Relaxed structures from a DFT study of the asymmetric 61.9° grain boundary (1 -5 5)/(-7 -1 1) (Σ17) in CsCl-type RhAl

They can include metastable forms and reference structures, such as a clean host or a free molecule. Learned potentials proposed many of the starting structures, and made any amorphous part.

A form of the boundary (160 Al and 160 Rh atoms), relaxed in r2SCAN:
320
Lattice="8.4246 0 0.0013 2.1061 15.0409 0.0075 4.2105 -4.9065 34.3758" pbc="T T T"
Al 0 0 0
Al 4.212 0 0
Rh 2.111 1.473 0.246
Rh 6.313 1.471 0.245
Al 4.212 2.938 0.451
Al 8.425 2.941 0.456
Rh 2.104 4.417 0.665
Rh 6.321 4.415 0.665
Al 4.212 5.895 0.855
Al 8.425 5.895 0.859
Rh 2.106 7.374 1.041
Rh 6.319 7.371 1.04
Al 4.215 8.847 1.236
Al 8.422 8.845 1.237
Rh 2.106 10.321 1.422
Rh 6.319 10.326 1.415
Al 4.212 11.799 1.617
Al 8.425 11.798 1.616
Rh 6.319 13.274 1.833
Rh 10.531 13.279 1.806
Al 2.106 -0.284 2.082
Al 6.319 -0.285 2.082
Rh 4.212 1.178 2.32
Rh 8.425 1.183 2.325
Al 2.109 2.641 2.579
Al 6.316 2.64 2.579
Rh 4.212 4.104 2.736
Rh 8.425 4.1 2.746
Al 6.319 5.576 2.949
Al 2.106 5.578 2.952
Rh 4.212 7.081 3.104
Rh 8.425 7.076 3.108
Al 6.319 8.564 3.347
Al 2.107 8.574 3.354
Rh 4.224 10.049 3.486
Rh 8.414 10.049 3.486
Al 10.531 11.521 3.719
Al 6.319 11.542 3.772
Rh 4.225 12.975 3.856
Rh 8.413 12.974 3.856
Al 6.319 14.394 4.194
Al 10.531 14.429 4.156
Rh 2.118 0.857 4.394
Rh 6.307 0.855 4.394
Al 4.212 2.329 4.731
Al 8.426 2.308 4.757
Rh 2.109 3.791 4.874
Rh 6.316 3.785 4.873
Al 4.214 5.238 4.987
Al 8.424 5.227 5.001
Rh 2.108 6.78 5.142
Rh 6.316 6.769 5.138
Al 4.204 8.338 5.415
Al 8.434 8.34 5.41
Rh 6.318 9.771 5.573
Rh 10.532 9.789 5.572
Al 4.287 11.331 5.778
Al 8.351 11.33 5.78
Rh 10.53 12.679 5.895
Al 4.301 14.017 6.151
Al 8.337 14.016 6.151
Rh 8.425 0.44 6.434
Rh 4.213 0.522 6.453
Al 2.023 1.935 6.94
Al 6.402 1.934 6.94
Rh 4.211 3.51 6.987
Rh 8.426 3.545 6.998
Rh 4.214 6.456 7.081
Rh 8.423 6.47 7.079
Al 6.318 5.042 7.332
Al 2.106 5.052 7.342
Al 6.319 7.942 7.37
Al 10.532 7.979 7.355
Rh 4.235 9.837 7.658
Rh 8.406 9.829 7.656
Rh 6.319 12.31 7.781
Rh 2.199 -0.439 8.467
Rh 6.23 -0.441 8.467
Al 4.212 1.569 8.668
Rh 8.427 1.43 8.933
Al 4.202 7.84 9.01
Al 8.437 7.838 9.013
Al 6.32 10.094 9.032
Al 10.532 10.108 8.988
Rh 2.196 3.339 9.187
Rh 6.229 3.337 9.185
Al 4.21 12.065 9.206
Al 8.43 12.063 9.206
Al 8.426 -0.966 9.648
Rh 4.214 5.508 9.712
Rh 8.424 5.507 9.704
Al 4.214 -1.045 9.757
Rh 10.533 7.644 10.213
Rh 6.318 7.651 10.197
Al 2.032 1.127 10.357
Al 6.395 1.127 10.355
Al 8.425 3.193 10.616
Rh 4.208 9.728 10.565
Rh 8.432 9.725 10.565
Al 4.213 3.238 10.735
Rh 6.321 11.746 10.923
Rh 10.532 11.782 10.851
Al 6.324 5.207 11.02
Al 10.527 5.205 11.021
Rh 2.109 -1.249 11.301
Rh 6.319 -1.248 11.301
Al 8.425 7.247 11.616
Al 4.215 7.251 11.615
Rh 4.214 0.822 11.699
Rh 8.426 0.805 11.814
Al 6.32 9.388 11.978
Al 10.532 9.405 11.973
Rh 6.317 2.876 12.185
Rh 10.535 2.876 12.187
Al 4.204 11.47 12.362
Al 8.436 11.469 12.362
Rh 4.214 4.93 12.633
Rh 8.425 4.908 12.606
Al 4.214 -1.529 12.753
Al 8.426 -1.543 12.753
Rh 6.322 6.989 13.06
Rh 10.531 6.989 13.063
Al 2.121 0.501 13.198
Al 6.307 0.501 13.198
Rh 4.212 9.079 13.444
Rh 8.428 9.078 13.443
Al 4.214 2.561 13.619
Al 8.426 2.567 13.627
Rh 6.32 11.143 13.855
Rh 10.533 11.146 13.854
Al 6.322 4.638 14.05
Al 10.531 4.64 14.051
Rh 2.11 -1.843 14.255
Rh 6.319 -1.843 14.255
Al 4.214 6.705 14.492
Al 8.427 6.697 14.483
Rh 4.214 0.208 14.682
Rh 8.427 0.206 14.691
Al 6.321 8.772 14.891
Al 10.532 8.77 14.892
Rh 6.318 2.271 15.097
Rh 10.535 2.272 15.098
Al 4.215 10.838 15.306
Al 8.425 10.837 15.305
Rh 4.215 4.337 15.522
Rh 8.426 4.336 15.52
Al 4.214 -2.143 15.719
Al 8.427 -2.143 15.72
Rh 6.322 6.404 15.957
Rh 10.531 6.404 15.958
Al 6.321 -0.085 16.14
Al 10.532 -0.086 16.139
Rh 4.214 8.474 16.36
Rh 8.427 8.473 16.358
Al 4.214 1.975 16.555
Al 8.426 1.973 16.555
Rh 6.32 10.538 16.772
Rh 10.533 10.538 16.771
Al 6.319 4.041 16.974
Al 10.533 4.042 16.975
Rh 2.108 -2.445 17.189
Rh 6.32 -2.445 17.189
Al 4.213 6.109 17.403
Al 8.427 6.109 17.404
Rh 4.214 -0.387 17.607
Rh 8.426 -0.387 17.605
Al 6.321 8.177 17.823
Al 10.532 8.176 17.822
Rh 6.32 1.678 18.019
Rh 10.532 1.676 18.017
Al 4.214 10.237 18.239
Al 8.426 10.236 18.238
Rh 4.215 3.747 18.42
Rh 8.425 3.747 18.42
Al 6.32 12.294 18.657
Al 10.532 12.294 18.658
Rh 6.32 5.815 18.858
Rh 10.532 5.814 18.855
Al 6.321 -0.686 19.072
Al 10.532 -0.687 19.072
Rh 4.211 7.879 19.28
Rh 8.429 7.88 19.281
Al 4.215 1.381 19.486
Al 8.425 1.379 19.487
Rh 6.32 9.944 19.686
Rh 10.532 9.943 19.696
Al 10.533 3.446 19.885
Al 6.32 3.454 19.895
Rh 8.428 11.994 20.122
Rh 12.637 11.994 20.123
Al 4.216 5.511 20.327
Al 8.424 5.512 20.327
Rh 4.214 -0.995 20.523
Rh 8.426 -0.993 20.522
Al 6.321 7.584 20.75
Al 10.532 7.59 20.759
Rh 6.318 1.072 20.935
Rh 10.535 1.071 20.934
Al 8.439 9.65 21.179
Al 12.626 9.65 21.179
Rh 4.216 3.162 21.315
Rh 8.425 3.161 21.318
Al 6.32 11.693 21.625
Al 10.532 11.68 21.625
Rh 10.532 5.221 21.745
Rh 6.321 5.243 21.771
Al 6.31 -1.318 22.016
Al 10.542 -1.319 22.016
Rh 4.212 7.274 22.191
Rh 8.43 7.275 22.192
Al 4.214 0.746 22.404
Al 8.426 0.763 22.399
Rh 6.32 9.346 22.563
Rh 10.533 9.329 22.679
Al 6.322 2.903 22.762
Al 10.531 2.9 22.762
Rh 8.427 11.399 23.076
Rh 12.638 11.399 23.077
Al 4.22 4.946 23.357
Al 8.422 4.944 23.358
Rh 4.215 -1.631 23.526
Rh 8.426 -1.596 23.454
Al 10.534 6.913 23.643
Rh 6.314 0.426 23.813
Rh 10.539 0.423 23.812
Al 6.321 6.957 23.762
Al 8.351 9.024 24.022
Al 12.714 9.023 24.021
Rh 4.213 2.507 24.164
Rh 8.428 2.499 24.18
Al 10.532 11.196 24.621
Rh 6.322 4.643 24.674
Rh 10.532 4.643 24.665
Al 6.32 11.116 24.73
Al 6.317 -1.912 25.172
Al 10.537 -1.914 25.171
Rh 8.518 6.814 25.192
Rh 12.55 6.812 25.19
Al 8.426 0.057 25.345
Al 4.214 0.043 25.389
Al 6.309 2.313 25.365
Al 10.544 2.311 25.367
Rh 6.319 8.721 25.445
Al 10.534 8.582 25.71
Rh 8.516 10.591 25.91
Rh 12.548 10.59 25.91
Rh 8.428 -2.159 26.596
Rh 6.341 0.322 26.722
Rh 10.512 0.314 26.72
Al 4.214 2.172 27.023
Al 8.428 2.209 27.008
Al 8.428 5.109 27.046
Al 12.641 5.099 27.035
Rh 6.323 3.681 27.299
Rh 10.533 3.694 27.297
Rh 6.321 6.606 27.379
Rh 10.536 6.641 27.39
Al 8.345 8.217 27.437
Al 12.723 8.216 27.437
Rh 10.533 9.629 27.925
Rh 6.321 9.711 27.944
Al 6.41 -3.865 28.227
Al 10.446 -3.866 28.226
Rh 4.216 -2.528 28.483
Al 6.395 -1.18 28.598
Al 10.459 -1.181 28.6
Rh 4.214 0.362 28.805
Rh 8.428 0.38 28.805
Al 6.313 1.811 28.968
Al 10.542 1.813 28.963
Rh 8.43 3.382 29.24
Rh 12.638 3.371 29.236
Al 6.323 4.924 29.376
Al 10.533 4.913 29.391
Rh 8.43 6.366 29.505
Rh 12.638 6.36 29.503
Al 6.321 7.843 29.621
Al 10.535 7.822 29.647
Rh 8.44 9.296 29.984
Rh 12.628 9.294 29.983
Al 4.215 -4.278 30.221
Al 8.428 -4.243 30.184
Rh 6.333 -2.823 30.522
Rh 10.522 -2.824 30.521
Al 8.427 -1.392 30.605
Al 4.215 -1.37 30.658
Rh 6.332 0.102 30.892
Rh 10.523 0.102 30.891
Al 8.428 1.587 31.031
Al 12.64 1.577 31.024
Rh 6.321 3.074 31.269
Rh 10.535 3.07 31.274
Al 8.427 4.575 31.429
Al 12.641 4.573 31.426
Rh 10.535 6.047 31.641
Rh 6.321 6.05 31.632
Al 8.43 7.511 31.799
Al 12.638 7.51 31.798
Rh 6.322 8.968 32.052
Rh 10.534 8.973 32.058
Al 6.322 -4.605 32.289
Al 10.534 -4.606 32.288
Rh 8.428 -3.124 32.545
Rh 4.215 -3.129 32.572
Al 6.321 -1.647 32.761
Al 10.535 -1.648 32.761
Rh 8.428 -0.175 32.962
Rh 12.64 -0.17 32.955
Al 6.324 1.305 33.141
Al 10.532 1.303 33.142
Rh 8.427 2.779 33.338
Rh 12.641 2.777 33.336
Al 6.321 4.256 33.519
Al 10.535 4.256 33.523
Rh 8.425 5.736 33.713
Rh 12.643 5.734 33.712
Al 6.322 7.209 33.921
Al 10.534 7.213 33.927
Rh 8.433 8.679 34.132
Rh 12.636 8.678 34.132

A form of the boundary (150 Al and 150 Rh atoms), relaxed in r2SCAN:
300
Lattice="8.4246 0 0.003 2.1061 15.0409 0.0159 -2.1542 4.3982 32.2943" pbc="T T T"
Rh 3.165 8.995 0.197
Rh 7.366 8.994 0.198
Al 5.266 10.457 0.419
Al 9.476 10.463 0.42
Rh 3.157 11.933 0.627
Rh 7.373 11.932 0.625
Al 5.265 13.402 0.827
Al 9.477 13.402 0.829
Rh 3.158 14.888 1.034
Rh 7.372 14.885 1.033
Al 7.372 1.33 1.248
Al 3.159 1.336 1.251
Rh 1.052 2.817 1.448
Rh 5.268 2.814 1.446
Al 3.165 4.297 1.688
Al 7.368 4.295 1.681
Rh 1.061 5.758 1.884
Rh 5.26 5.764 1.885
Al 3.161 7.228 2.089
Al 7.372 7.231 2.082
Rh 1.052 8.7 2.255
Rh 5.268 8.696 2.288
Al 3.156 10.167 2.518
Al 7.374 10.163 2.521
Rh 5.264 11.64 2.704
Rh 9.477 11.64 2.72
Al 3.158 13.097 2.936
Al 7.371 13.095 2.935
Rh 5.265 14.576 3.092
Rh 9.476 14.572 3.101
Al 1.054 1.02 3.306
Al 5.264 1.018 3.305
Rh 3.161 2.53 3.494
Rh 7.371 2.522 3.495
Al 1.06 4.038 3.785
Al 5.264 4.037 3.783
Rh 3.173 5.494 3.998
Rh 7.366 5.492 3.956
Al 1.056 6.944 4.222
Al 5.267 6.979 4.298
Rh 3.169 8.395 4.33
Rh 7.366 8.38 4.342
Al 1.054 9.834 4.615
Al 5.264 9.825 4.633
Rh 3.167 11.332 4.792
Rh 7.36 11.325 4.792
Al 5.264 12.802 5.062
Al 9.475 12.776 5.097
Rh 3.158 14.28 5.183
Rh 7.368 14.272 5.184
Al 5.266 15.747 5.326
Al 9.476 15.736 5.334
Rh 1.067 2.226 5.491
Rh 5.252 2.223 5.489
Al 7.381 3.741 5.787
Al 3.161 3.789 5.884
Rh 1.08 5.203 6.123
Rh 5.26 5.23 6.124
Al 7.325 6.673 6.446
Rh 1.066 8.036 6.425
Al 3.241 6.683 6.466
Al 3.234 9.427 6.608
Al 7.298 9.426 6.604
Rh 1.052 10.937 6.836
Rh 5.262 11.056 6.842
Al 3.082 12.52 7.249
Al 7.44 12.508 7.264
Rh 5.26 14.047 7.252
Rh 9.473 14.06 7.271
Rh 3.161 1.932 7.444
Rh 7.367 1.874 7.422
Al 3.166 15.54 7.493
Al 7.36 15.536 7.494
Al 0.927 3.253 7.793
Al 5.385 3.256 7.801
Rh 7.381 4.784 8.098
Rh 5.218 8.225 8.069
Rh 3.23 10.424 8.796
Rh 7.272 10.384 8.797
Al 1.068 5.871 8.97
Al 5.225 5.859 8.982
Al 5.252 12.306 9.02
Al 3.143 3.737 9.074
Rh 1.033 12.225 9.256
Al 7.344 7.845 9.485
Al 3.143 7.916 9.495
Rh 3.248 14.114 9.479
Rh 7.246 14.113 9.48
Al 1.035 9.847 9.907
Rh 9.457 16.383 9.947
Rh 5.246 16.354 9.989
Al 5.25 9.8 10.076
Rh 1 3.501 10.282
Rh 5.274 3.511 10.282
Rh 3.128 5.581 10.625
Rh 7.361 5.537 10.732
Al 3.056 11.97 10.678
Al 7.44 11.958 10.671
Al 9.459 14.092 10.856
Rh 1.035 7.564 10.992
Al 5.247 14.099 11.008
Rh 5.244 7.52 11.08
Al 3.122 16.087 11.236
Al 7.369 16.088 11.235
Rh 3.138 9.596 11.571
Rh 7.36 9.581 11.569
Al 3.138 3.111 11.717
Al 7.351 3.108 11.696
Rh 5.25 11.667 11.973
Al 1.033 5.204 12.107
Al 5.25 5.186 12.114
Rh 1.035 11.65 12.098
Rh 3.14 13.739 12.447
Rh 7.354 13.737 12.442
Al 3.128 7.25 12.541
Al 7.367 7.232 12.534
Rh 9.459 15.783 12.843
Rh 5.247 15.804 12.869
Al 1.034 9.277 12.973
Al 5.249 9.287 12.976
Rh 1.031 2.819 13.208
Rh 5.25 2.818 13.21
Al 3.153 11.36 13.468
Al 7.342 11.355 13.463
Rh 3.139 4.888 13.602
Rh 7.356 4.881 13.629
Al 1.034 13.441 13.877
Al 5.248 13.435 13.868
Rh 1.038 6.94 14.033
Rh 5.244 6.94 14.023
Al 3.137 15.512 14.275
Al 7.356 15.509 14.273
Rh 3.142 9 14.465
Rh 7.353 8.994 14.461
Al 3.14 2.529 14.67
Al 7.354 2.518 14.661
Rh 1.035 11.06 14.935
Rh 5.247 11.06 14.917
Al 1.033 4.571 15.065
Al 5.248 4.572 15.062
Rh 3.146 13.134 15.345
Rh 7.348 13.133 15.339
Al 3.143 6.636 15.488
Al 7.352 6.635 15.489
Rh 1.034 15.197 15.755
Rh 5.247 15.194 15.761
Al 1.033 8.703 15.921
Al 5.248 8.7 15.916
Rh 1.037 2.215 16.146
Rh 5.245 2.215 16.129
Al 3.14 10.772 16.374
Al 7.355 10.769 16.369
Rh 3.14 4.277 16.529
Rh 7.354 4.275 16.535
Al 1.036 12.837 16.802
Al 5.245 12.835 16.803
Rh 5.242 6.338 16.945
Rh 1.039 6.338 16.952
Al 3.139 14.899 17.229
Al 7.354 14.901 17.226
Rh 3.141 8.412 17.374
Rh 7.353 8.412 17.356
Al 5.248 16.943 17.621
Al 1.034 16.954 17.629
Rh 1.035 10.478 17.83
Rh 5.246 10.472 17.826
Al 1.031 3.963 18.017
Al 5.251 3.96 18.016
Rh 3.144 12.532 18.267
Rh 7.35 12.532 18.258
Al 3.14 6.037 18.422
Al 7.354 6.031 18.414
Rh 1.032 14.59 18.662
Rh 5.249 14.583 18.688
Al 1.045 8.117 18.828
Al 5.235 8.112 18.823
Rh 3.138 16.654 19.081
Rh 7.357 16.652 19.083
Al 3.139 10.185 19.314
Al 7.354 10.195 19.317
Rh -1.071 3.689 19.447
Rh 3.141 3.668 19.421
Al 5.26 12.222 19.749
Rh 1.034 5.735 19.848
Rh 5.247 5.733 19.843
Al 1.021 12.24 19.757
Rh 7.353 7.822 20.193
Al 3.138 14.286 20.177
Al 7.355 14.268 20.184
Rh 3.138 7.805 20.317
Al 1.037 16.364 20.594
Al 5.25 16.361 20.574
Rh 1.028 9.891 20.722
Rh 5.25 9.876 20.72
Al 1.019 3.384 21.055
Al 5.266 3.384 21.054
Rh 3.144 11.952 21.211
Al 3.141 5.373 21.282
Rh 7.353 11.908 21.298
Al -1.071 5.38 21.435
Al 0.948 7.513 21.619
Al 5.332 7.502 21.612
Rh 1.027 13.935 21.559
Rh 5.26 13.891 21.666
Rh 3.114 15.96 22.009
Rh 7.388 15.971 22.009
Al 3.138 9.672 22.215
Rh -1.069 3.088 22.344
Rh 3.142 3.118 22.301
Al 7.353 9.625 22.384
Rh 1.142 5.358 22.81
Rh 5.14 5.357 22.812
Al 1.044 11.627 22.805
Al 5.244 11.556 22.796
Rh 7.355 7.247 23.034
Al 5.245 15.735 23.216
Al 3.135 7.166 23.27
Al 3.163 13.613 23.308
Al 7.32 13.601 23.321
Rh 5.158 9.048 23.494
Rh 1.116 9.088 23.493
Rh 3.17 11.247 24.221
Rh 1.007 14.688 24.193
Al 3.003 16.215 24.49
Al 7.461 16.218 24.498
Al 1.028 3.936 24.796
Al 5.222 3.932 24.797
Rh 5.227 17.54 24.847
Rh 1.021 17.598 24.868
Rh -1.085 5.412 25.02
Rh 3.127 5.425 25.039
Al 0.948 6.964 25.027
Al 5.306 6.952 25.041
Rh 3.126 8.415 25.448
Rh 7.336 8.535 25.454
Al 1.09 10.045 25.686
Al 5.154 10.045 25.682
Al 1.063 12.799 25.844
Al 5.146 12.788 25.825
Rh 7.322 11.435 25.866
Rh 3.128 14.242 26.167
Rh 7.308 14.269 26.168
Al 5.227 15.682 26.407
Al 1.007 15.731 26.504
Rh 3.135 17.249 26.801
Rh 7.321 17.246 26.8
Al -1.088 3.736 26.956
Al 3.122 3.725 26.965
Rh 1.02 5.2 27.107
Rh 5.229 5.192 27.108
Al -1.087 6.696 27.193
Al 3.124 6.67 27.228
Rh 1.028 8.147 27.499
Rh 5.221 8.14 27.499
Al 3.123 9.647 27.657
Al 7.334 9.638 27.676
Rh 1.022 11.091 27.948
Rh 5.219 11.077 27.961
Al 3.12 12.492 27.993
Al 7.332 12.528 28.069
Rh 1.022 13.98 28.335
Rh 5.215 13.978 28.292
Al 3.124 15.435 28.507
Al 7.328 15.434 28.506
Rh 5.227 16.942 28.797
Rh 1.017 16.95 28.795
Al 3.124 18.454 28.985
Al 7.334 18.451 28.985
Rh -1.088 4.9 29.19
Rh 3.123 4.896 29.198
Al 1.017 6.377 29.356
Al 5.23 6.375 29.355
Rh -1.089 7.832 29.57
Rh 3.124 7.832 29.586
Al 1.014 9.308 29.769
Al 5.232 9.305 29.772
Rh 3.12 10.776 30.003
Rh 7.336 10.772 30.036
Al 1.016 12.24 30.208
Al 5.227 12.244 30.201
Rh 3.128 13.708 30.406
Rh 7.327 13.714 30.407
Al 1.02 15.177 30.61
Al 5.223 15.174 30.603
Rh 3.12 16.657 30.845
Rh 7.336 16.654 30.843
Al 1.016 18.142 31.043
Al 5.229 18.135 31.04
Rh 1.016 4.587 31.258
Rh 5.229 4.584 31.256
Al -1.089 6.07 31.461
Al 3.123 6.07 31.463
Rh 1.015 7.54 31.665
Rh 5.231 7.538 31.664
Al -1.088 9.008 31.871
Al 3.122 9.015 31.872
Rh 1.022 10.478 32.093
Rh 5.223 10.477 32.093
Al -1.101 11.919 32.294
Al 3.111 11.919 32.294
